Relaxed structures from a DFT study of Ag on W's site at the 1/2⟨111⟩ screw dislocation in W (Im-3m)

They can include metastable forms and reference structures, such as a clean host or a free molecule. Learned potentials proposed many of the starting structures, and made any amorphous part.

The defect in the dipole's cell (AgW692), relaxed in PBEsol with the first 510 atoms held:
693
Lattice="27.0911 -24.573 1.3645 27.0911 24.573 -1.3645 0 0 8.1959" pbc="T T T"
W 27.739 21.22 -1.048
W 14.846 12.286 -0.56
W 38.057 12.286 -0.622
W 18.725 10.058 -0.394
W 18.725 14.513 -0.394
W 34.188 14.516 -0.444
W 18.73 5.598 -0.292
W 22.596 7.825 -0.271
W 30.321 7.82 -0.297
W 26.46 10.053 -0.285
W 22.595 12.285 -0.315
W 30.324 12.285 -0.341
W 26.46 14.517 -0.285
W 22.596 16.746 -0.27
W 30.321 16.75 -0.297
W 26.457 5.587 -0.202
W 26.457 18.983 -0.201
W 30.312 21.222 -0.164
W 18.73 1.13 -0.056
W 9.648 3.382 -0.082
W 22.593 3.359 -0.137
W 26.447 1.117 -0.048
W 26.448 23.455 -0.047
W 9.663 7.834 0.073
W 18.719 -3.354 0.215
W 14.889 -1.138 0.218
W 13.558 5.616 0.33
W 13.552 10.061 0.293
W 4.501 -1.111 0.377
W 50.966 -1.122 0.412
W 36.767 14.515 0.355
W 14.84 -5.6 0.491
W 8.349 1.134 0.536
W 17.436 7.83 0.506
W 17.432 12.285 0.46
W 32.9 12.285 0.502
W 32.897 16.749 0.546
W 38.052 -10.062 0.614
W 4.494 3.365 0.618
W 21.306 10.056 0.584
W 29.036 10.053 0.603
W 25.172 12.285 0.616
W 21.306 14.514 0.584
W 29.035 14.518 0.603
W 13.577 1.143 0.677
W 17.444 3.369 0.681
W 21.307 5.595 0.679
W 29.031 5.586 0.688
W 25.172 7.822 0.658
W 25.172 16.748 0.659
W 21.307 18.976 0.68
W 29.031 18.985 0.689
W 10.966 -7.831 0.756
W 10.956 -3.378 0.835
W 25.167 3.355 0.781
W 25.166 21.217 0.783
W 21.302 1.125 0.865
W 8.365 5.604 0.854
W 7.092 -5.594 1.009
W 29.011 -3.359 1.044
W 17.446 -1.116 1.026
W 25.157 -1.118 0.955
W 25.147 -18.984 1.107
W 25.147 -5.588 1.108
W 21.292 -3.351 1.072
W 12.257 3.415 1.137
W 12.257 7.837 1.137
W 32.874 -18.973 1.198
W 21.283 -16.751 1.203
W 29.008 -16.746 1.177
W 25.144 -14.517 1.191
W 21.28 -12.286 1.248
W 29.009 -12.286 1.222
W 25.144 -10.054 1.192
W 21.283 -7.821 1.204
W 29.009 -7.825 1.177
W 49.684 -3.36 1.23
W 7.067 -1.116 1.246
W 32.879 -14.514 1.3
W 32.879 -10.059 1.301
W 17.422 -5.593 1.263
W 16.141 10.059 1.327
W 35.477 12.286 1.317
W 16.141 14.512 1.328
W 17.416 -10.056 1.35
W 13.556 -3.378 1.437
W 3.211 1.126 1.408
W 16.149 5.603 1.419
W 35.476 16.746 1.351
W 13.547 -12.287 1.528
W 36.758 -12.287 1.467
W 13.547 -7.831 1.515
W 20.017 7.828 1.501
W 23.884 10.054 1.53
W 31.611 10.053 1.461
W 20.015 12.285 1.454
W 27.748 12.285 1.518
W 23.884 14.516 1.531
W 31.611 14.518 1.461
W 20.017 16.743 1.502
W 10.935 1.141 1.594
W 7.069 3.37 1.591
W 23.882 5.591 1.617
W 27.747 7.82 1.56
W 27.747 16.75 1.561
W 23.882 18.98 1.618
W 31.605 18.983 1.552
W 40.643 -10.062 1.658
W 16.163 1.133 1.737
W 20.019 3.365 1.655
W 27.739 3.351 1.683
W 27.739 21.22 1.684
W 9.673 -5.6 1.781
W 23.876 1.121 1.778
W 27.728 -23.452 1.859
W 20.012 -1.111 1.896
W 27.729 -1.121 1.861
W 10.956 5.617 1.943
W 23.865 -21.221 1.955
W 27.721 -18.98 2.021
W 27.722 -5.591 2.021
W 23.865 -3.352 1.955
W 23.857 -16.751 2.078
W 31.587 -16.744 2.137
W 27.72 -14.516 2.108
W 23.856 -12.286 2.12
W 27.72 -10.055 2.108
W 23.857 -7.821 2.079
W 31.587 -7.828 2.138
W 19.999 -5.588 2.088
W 5.793 -3.355 2.058
W 16.145 -3.365 2.138
W 9.624 -1.138 2.056
W 38.057 12.286 2.11
W 19.993 -14.518 2.177
W 31.589 -12.286 2.185
W 19.993 -10.054 2.177
W 1.929 -1.114 2.218
W 14.85 7.834 2.201
W 14.846 12.286 2.172
W 35.463 -14.513 2.311
W 16.127 -12.286 2.321
W 35.463 -10.06 2.311
W 16.128 -7.826 2.288
W 5.783 1.13 2.329
W 52.247 1.117 2.321
W 18.725 10.058 2.338
W 18.725 14.513 2.338
W 34.188 14.516 2.288
W 14.865 3.382 2.354
W 18.73 5.598 2.44
W 30.321 7.82 2.435
W 26.46 10.053 2.447
W 22.595 12.285 2.417
W 30.324 12.285 2.391
W 26.46 14.517 2.447
W 30.321 16.75 2.435
W 39.348 -12.287 2.501
W 12.256 -10.059 2.502
W 12.257 -5.603 2.502
W 12.258 -1.144 2.499
W 26.457 5.587 2.53
W 22.596 7.825 2.461
W 22.596 16.746 2.462
W 26.457 18.983 2.531
W 9.648 3.382 2.65
W 22.593 3.359 2.595
W 30.312 21.222 2.568
W 18.73 1.13 2.676
W 26.447 1.117 2.684
W 26.448 23.455 2.685
W 22.584 -1.114 2.787
W 9.663 7.834 2.805
W 26.437 -21.217 2.856
W 8.368 -3.366 2.867
W 18.719 -3.354 2.947
W 26.438 -3.355 2.857
W 22.573 -18.986 2.95
W 30.297 -18.976 2.959
W 26.432 -16.749 2.979
W 22.568 -14.518 3.035
W 26.432 -12.285 3.023
W 22.568 -10.053 3.035
W 26.432 -7.823 2.98
W 22.573 -5.587 2.95
W 30.297 -5.596 2.959
W 14.889 -1.138 2.95
W 13.552 10.061 3.025
W 34.168 -16.743 3.132
W 30.298 -14.515 3.054
W 18.704 -12.286 3.137
W 30.298 -10.057 3.055
W 18.707 -7.823 3.093
W 4.501 -1.111 3.109
W 50.966 -1.122 3.144
W 13.558 5.616 3.062
W 36.767 14.515 3.087
W 34.172 -12.286 3.178
W 14.84 -5.6 3.223
W 17.436 7.83 3.238
W 17.432 12.285 3.192
W 32.9 12.285 3.234
W 38.052 -14.512 3.345
W 14.837 -10.058 3.283
W 38.052 -10.062 3.346
W 8.349 1.134 3.268
W 21.306 10.056 3.316
W 29.036 10.053 3.335
W 25.172 12.285 3.348
W 21.306 14.514 3.316
W 29.035 14.518 3.335
W 32.897 16.749 3.278
W 13.577 1.143 3.409
W 4.494 3.365 3.35
W 17.444 3.369 3.413
W 21.307 5.595 3.411
W 29.031 5.586 3.42
W 25.172 7.822 3.39
W 25.172 16.748 3.391
W 21.307 18.976 3.412
W 29.031 18.985 3.421
W 10.966 -7.831 3.488
W 25.167 3.355 3.513
W 25.166 21.217 3.515
W 10.956 -3.378 3.567
W 21.302 1.125 3.597
W 8.365 5.604 3.586
W 7.092 -5.594 3.741
W 25.157 -1.118 3.687
W 29.011 -21.213 3.774
W 25.147 -18.984 3.839
W 25.147 -5.588 3.84
W 21.292 -3.351 3.804
W 29.011 -3.359 3.776
W 17.446 -1.116 3.758
W 32.874 -18.973 3.93
W 21.283 -16.751 3.935
W 29.008 -16.746 3.909
W 25.144 -14.517 3.923
W 25.144 -10.054 3.924
W 21.283 -7.821 3.936
W 29.009 -7.825 3.909
W 12.257 3.415 3.869
W 12.257 7.837 3.869
W 32.879 -14.514 4.032
W 21.28 -12.286 3.98
W 29.009 -12.286 3.954
W 32.879 -10.059 4.033
W 17.422 -5.593 3.995
W 49.684 -3.36 3.962
W 7.067 -1.116 3.978
W 35.477 12.286 4.049
W 17.416 -10.056 4.082
W 3.211 1.126 4.14
W 16.141 10.059 4.059
W 16.141 14.512 4.06
W 35.476 16.746 4.083
W 36.758 -12.287 4.199
W 13.547 -7.831 4.247
W 13.556 -3.378 4.169
W 16.149 5.603 4.151
W 20.017 7.828 4.233
W 31.611 10.053 4.193
W 20.015 12.285 4.186
W 31.611 14.518 4.193
W 20.017 16.743 4.234
W 13.547 -12.287 4.26
W 10.935 1.141 4.326
W 7.069 3.37 4.323
W 23.882 5.591 4.349
W 27.747 7.82 4.292
W 23.884 10.054 4.262
W 27.748 12.285 4.25
W 23.884 14.516 4.263
W 27.747 16.75 4.293
W 31.605 18.983 4.283
W 40.643 -10.062 4.39
W 20.019 3.365 4.387
W 27.739 3.351 4.415
W 23.882 18.98 4.35
W 27.739 21.22 4.416
W 9.673 -5.6 4.513
W 16.163 1.133 4.469
W 23.876 1.121 4.51
W 27.728 -23.452 4.591
W 20.012 -1.111 4.628
W 27.729 -1.121 4.593
W 23.865 -21.221 4.687
W 23.865 -3.352 4.687
W 10.956 5.617 4.675
W 27.721 -18.98 4.753
W 23.857 -16.751 4.81
W 27.72 -14.516 4.84
W 27.72 -10.055 4.84
W 23.857 -7.821 4.811
W 19.999 -5.588 4.82
W 27.722 -5.591 4.753
W 5.793 -3.355 4.79
W 9.624 -1.138 4.788
W 38.057 12.286 4.842
W 31.587 -16.744 4.869
W 19.993 -14.518 4.909
W 23.856 -12.286 4.852
W 31.589 -12.286 4.917
W 19.993 -10.054 4.909
W 31.587 -7.828 4.87
W 16.145 -3.365 4.87
W 14.85 7.834 4.933
W 14.846 12.286 4.904
W 35.463 -14.513 5.043
W 35.463 -10.06 5.043
W 16.128 -7.827 5.02
W 1.929 -1.114 4.95
W 34.188 14.516 5.02
W 16.127 -12.286 5.053
W 5.783 1.13 5.061
W 52.247 1.117 5.053
W 14.865 3.382 5.086
W 18.725 10.058 5.07
W 22.595 12.285 5.149
W 30.324 12.285 5.123
W 18.725 14.513 5.07
W 39.348 -12.287 5.233
W 12.256 -10.059 5.234
W 12.257 -5.603 5.234
W 12.258 -1.144 5.231
W 18.73 5.598 5.172
W 22.596 7.825 5.193
W 30.321 7.82 5.167
W 26.46 10.053 5.179
W 26.46 14.517 5.179
W 22.596 16.746 5.194
W 30.321 16.75 5.167
W 22.593 3.359 5.327
W 26.457 5.587 5.262
W 26.457 18.983 5.263
W 30.312 21.222 5.3
W 18.73 1.13 5.408
W 26.447 1.117 5.416
W 9.648 3.382 5.382
W 26.448 23.455 5.417
W 22.584 -1.114 5.519
W 9.663 7.834 5.537
W 26.437 -21.217 5.588
W 8.368 -3.366 5.599
W 26.438 -3.355 5.589
W 22.573 -18.986 5.682
W 30.297 -18.976 5.691
W 26.432 -16.749 5.711
W 26.432 -7.823 5.712
W 22.573 -5.587 5.682
W 30.297 -5.596 5.691
W 18.719 -3.354 5.679
W 14.889 -1.138 5.682
W 22.568 -14.518 5.767
W 30.298 -14.515 5.786
W 26.432 -12.285 5.755
W 22.568 -10.053 5.767
W 30.298 -10.057 5.786
W 18.707 -7.823 5.825
W 4.501 -1.111 5.841
W 13.558 5.616 5.794
W 13.552 10.061 5.757
W 36.767 14.515 5.819
W 34.168 -16.743 5.864
W 18.704 -12.286 5.869
W 34.172 -12.286 5.91
W 50.966 -1.122 5.876
W 17.432 12.285 5.924
W 14.837 -10.058 6.015
W 14.84 -5.6 5.955
W 8.349 1.134 6
W 17.436 7.83 5.97
W 21.306 10.056 6.048
W 32.9 12.285 5.966
W 21.306 14.514 6.048
W 32.897 16.749 6.01
W 38.052 -14.512 6.077
W 38.052 -10.062 6.078
W 13.577 1.143 6.141
W 4.494 3.365 6.082
W 17.444 3.369 6.145
W 21.307 5.595 6.143
W 25.172 7.822 6.122
W 29.036 10.053 6.067
W 25.172 12.285 6.08
W 29.035 14.518 6.067
W 25.172 16.748 6.123
W 21.307 18.976 6.144
W 10.966 -7.831 6.22
W 25.167 3.355 6.245
W 29.031 5.586 6.152
W 29.031 18.985 6.153
W 25.166 21.217 6.247
W 10.956 -3.378 6.299
W 21.302 1.125 6.329
W 8.365 5.604 6.318
W 25.157 -1.118 6.419
W 29.011 -21.213 6.506
W 7.092 -5.594 6.473
W 21.292 -3.351 6.536
W 29.011 -3.359 6.508
W 17.446 -1.116 6.49
W 25.147 -18.984 6.571
W 29.008 -16.746 6.641
W 29.009 -7.825 6.641
W 25.147 -5.588 6.572
W 12.257 3.415 6.601
W 12.257 7.837 6.601
W 32.874 -18.973 6.662
W 21.283 -16.751 6.667
W 25.144 -14.517 6.655
W 21.28 -12.286 6.712
W 29.009 -12.286 6.686
W 25.144 -10.054 6.655
W 21.283 -7.821 6.668
W 17.422 -5.593 6.727
W 49.684 -3.36 6.693
W 7.067 -1.116 6.71
W 32.879 -14.514 6.764
W 17.416 -10.056 6.814
W 32.879 -10.059 6.765
W 16.141 10.059 6.791
W 35.477 12.286 6.781
W 16.141 14.512 6.792
W 35.476 16.746 6.815
W 36.758 -12.287 6.931
W 13.556 -3.378 6.901
W 3.211 1.126 6.872
W 16.149 5.603 6.883
W 31.611 10.053 6.925
W 20.015 12.285 6.918
W 31.611 14.518 6.926
W 13.547 -12.287 6.992
W 13.547 -7.831 6.979
W 20.017 7.828 6.965
W 27.747 7.82 7.024
W 23.884 10.054 6.994
W 27.748 12.285 6.982
W 23.884 14.516 6.995
W 20.017 16.743 6.966
W 27.747 16.75 7.025
W 31.605 18.983 7.016
W 40.643 -10.062 7.122
W 10.935 1.141 7.058
W 7.069 3.37 7.055
W 20.019 3.365 7.119
W 27.739 3.351 7.147
W 23.882 5.591 7.081
W 23.882 18.98 7.082
W 9.673 -5.6 7.245
W 16.163 1.133 7.201
W 23.876 1.121 7.242
W 27.728 -23.452 7.323
W 27.729 -1.121 7.325
W 23.865 -21.221 7.419
W 23.865 -3.352 7.419
W 20.012 -1.111 7.36
W 10.956 5.617 7.407
W 27.721 -18.98 7.485
W 23.857 -16.751 7.542
W 23.857 -7.821 7.543
W 27.722 -5.591 7.485
W 5.793 -3.355 7.522
W 9.624 -1.138 7.52
W 31.587 -16.744 7.601
W 19.993 -14.518 7.641
W 27.72 -14.516 7.572
W 23.856 -12.286 7.584
W 31.589 -12.286 7.649
W 19.993 -10.054 7.641
W 27.72 -10.055 7.572
W 31.587 -7.828 7.602
W 19.999 -5.588 7.552
W 16.145 -3.365 7.602
W 1.929 -1.114 7.682
W 14.85 7.834 7.665
W 35.463 -14.513 7.775
W 16.127 -12.286 7.785
W 35.463 -10.06 7.775
W 16.128 -7.827 7.752
W 5.783 1.13 7.793
W 52.247 1.117 7.785
W 14.865 3.382 7.819
W 39.348 -12.287 7.966
W 12.256 -10.059 7.966
W 12.257 -5.603 7.966
W 12.258 -1.144 7.963
W 26.437 -21.217 8.32
W 8.368 -3.366 8.331
W 26.438 -3.355 8.321
W 22.584 -1.114 8.251
W 22.573 -18.986 8.414
W 30.297 -18.976 8.423
W 26.432 -16.749 8.443
W 26.432 -7.823 8.444
W 22.573 -5.587 8.414
W 30.297 -5.596 8.423
W 22.568 -14.518 8.499
W 30.298 -14.515 8.518
W 26.432 -12.285 8.487
W 22.568 -10.053 8.499
W 30.298 -10.057 8.519
W 34.168 -16.743 8.596
W 18.704 -12.286 8.601
W 34.172 -12.286 8.642
W 18.707 -7.823 8.557
W 14.837 -10.058 8.748
W 38.052 -14.512 8.809
W 29.011 -21.213 9.238
W 34.189 10.054 -0.44
W 30.309 3.35 -0.157
W 44.516 5.591 -0.119
W 40.699 3.365 0.012
W 40.636 7.822 0.149
W 34.161 -3.369 0.241
W 47.11 -3.367 0.282
W 38.037 -1.106 0.261
W 43.262 -1.133 0.334
W 36.764 5.588 0.435
W 36.768 10.055 0.36
W 47.109 1.109 0.516
W 38.047 -5.608 0.58
W 32.898 7.821 0.553
W 32.877 3.351 0.713
W 43.262 3.362 0.73
W 47.092 5.589 0.715
W 41.939 -7.832 0.832
W 36.674 1.133 0.774
W 29.018 1.113 0.858
W 43.218 7.823 0.914
W 41.953 -3.367 0.98
W 32.872 -1.133 0.983
W 45.82 -5.601 1.068
W 39.347 5.588 1.142
W 39.348 10.055 1.138
W 32.876 -5.599 1.204
Ag 39.339 1.191 1.181
W 17.415 -14.518 1.349
W 36.745 -3.363 1.292
W 45.824 -1.134 1.289
W 36.756 -7.831 1.44
W 49.677 1.113 1.415
W 35.477 7.824 1.362
W 42.018 1.126 1.484
W 35.431 3.364 1.544
W 45.817 3.351 1.561
W 31.603 5.588 1.561
W 40.649 -5.609 1.693
W 31.585 1.109 1.757
W 41.928 5.585 1.844
W 44.525 -7.83 1.868
W 35.436 -1.131 1.936
W 41.927 10.055 1.916
W 31.585 -3.366 1.991
W 44.535 -3.37 2.032
W 40.663 -1.112 2.008
W 38.059 7.822 2.13
W 35.458 -5.6 2.227
W 48.397 -1.129 2.223
W 37.987 3.374 2.275
W 34.189 10.055 2.292
W 44.543 1.109 2.358
W 48.385 3.35 2.431
W 34.178 5.592 2.395
W 39.348 -7.834 2.502
W 39.356 -3.4 2.503
W 30.309 3.35 2.576
W 44.512 5.59 2.613
W 34.135 1.111 2.652
W 43.238 -5.601 2.777
W 30.301 -1.128 2.782
W 40.623 3.334 2.756
W 40.637 7.823 2.879
W 34.161 -3.369 2.97
W 47.11 -3.368 3.013
W 38.032 -1.141 3.009
W 18.706 -16.751 3.087
W 34.17 -7.83 3.136
W 43.25 -1.137 3.063
W 36.768 10.057 3.091
W 47.109 1.108 3.246
W 36.754 5.606 3.173
W 38.048 -5.607 3.309
W 32.897 7.823 3.286
W 32.875 3.352 3.448
W 47.09 5.588 3.446
W 36.668 1.125 3.499
W 43.238 3.359 3.466
W 41.94 -7.834 3.564
W 29.018 1.113 3.59
W 43.218 7.823 3.646
W 41.957 -3.376 3.708
W 32.87 -1.133 3.716
W 45.82 -5.602 3.8
W 32.875 -5.599 3.936
W 39.345 5.592 3.872
W 39.348 10.055 3.87
W 36.74 -3.377 4.026
W 45.826 -1.134 4.019
W 39.267 1.161 3.967
W 17.415 -14.518 4.08
W 49.676 1.113 4.147
W 35.477 7.825 4.096
W 36.756 -7.832 4.172
W 41.963 1.126 4.234
W 35.444 3.363 4.278
W 45.812 3.35 4.29
W 31.604 5.588 4.293
W 40.649 -5.613 4.427
W 31.586 1.109 4.493
W 44.526 -7.831 4.601
W 41.927 5.586 4.566
W 41.926 10.055 4.648
W 31.585 -3.366 4.723
W 35.432 -1.142 4.675
W 40.673 -1.143 4.729
W 44.535 -3.372 4.763
W 38.058 7.826 4.863
W 35.459 -5.602 4.959
W 48.395 -1.129 4.955
W 38.029 3.379 4.984
W 34.189 10.055 5.024
W 44.542 1.108 5.081
W 34.179 5.594 5.129
W 39.347 -7.835 5.234
W 39.349 -3.407 5.234
W 48.385 3.351 5.161
W 30.31 3.35 5.308
W 44.515 5.594 5.343
W 34.156 1.108 5.386
W 43.237 -5.604 5.51
W 30.3 -1.128 5.515
W 40.667 3.379 5.501
W 40.638 7.825 5.611
W 34.162 -3.371 5.705
W 47.111 -3.368 5.746
W 38.023 -1.149 5.731
W 18.707 -16.75 5.819
W 43.266 -1.144 5.79
W 36.769 10.055 5.824
W 34.17 -7.83 5.868
W 36.767 5.586 5.909
W 38.047 -5.612 6.042
W 47.109 1.108 5.976
W 32.897 7.822 6.017
W 36.734 1.127 6.227
W 32.883 3.35 6.179
W 43.251 3.361 6.192
W 47.091 5.589 6.178
W 41.939 -7.833 6.297
W 29.019 1.112 6.323
W 41.957 -3.378 6.441
W 32.871 -1.133 6.449
W 43.218 7.824 6.377
W 45.82 -5.601 6.533
W 39.405 1.149 6.588
W 39.35 5.592 6.607
W 39.348 10.055 6.603
W 32.875 -5.599 6.668
W 17.415 -14.517 6.812
W 36.74 -3.375 6.762
W 45.827 -1.134 6.752
W 35.478 7.824 6.826
W 36.755 -7.833 6.904
W 49.676 1.113 6.879
W 42.027 1.12 6.96
W 35.457 3.36 7.004
W 45.82 3.352 7.022
W 31.605 5.587 7.025
W 40.647 -5.608 7.159
W 31.586 1.109 7.222
W 44.526 -7.831 7.332
W 41.939 5.604 7.304
W 35.448 -1.135 7.402
W 41.928 10.057 7.381
W 31.586 -3.366 7.456
W 44.535 -3.371 7.498
W 40.672 -1.15 7.452
W 38.059 7.823 7.595
W 35.459 -5.599 7.692
W 48.395 -1.129 7.687
W 38.065 3.338 7.731
W 44.56 1.109 7.815
W 48.385 3.35 7.894
W 34.182 5.59 7.859
W 39.347 -7.834 7.966
W 39.34 -3.401 7.965
W 34.151 1.11 8.108
W 43.237 -5.602 8.242
W 30.299 -1.128 8.246
W 18.707 -16.749 8.551
W 34.17 -7.829 8.6
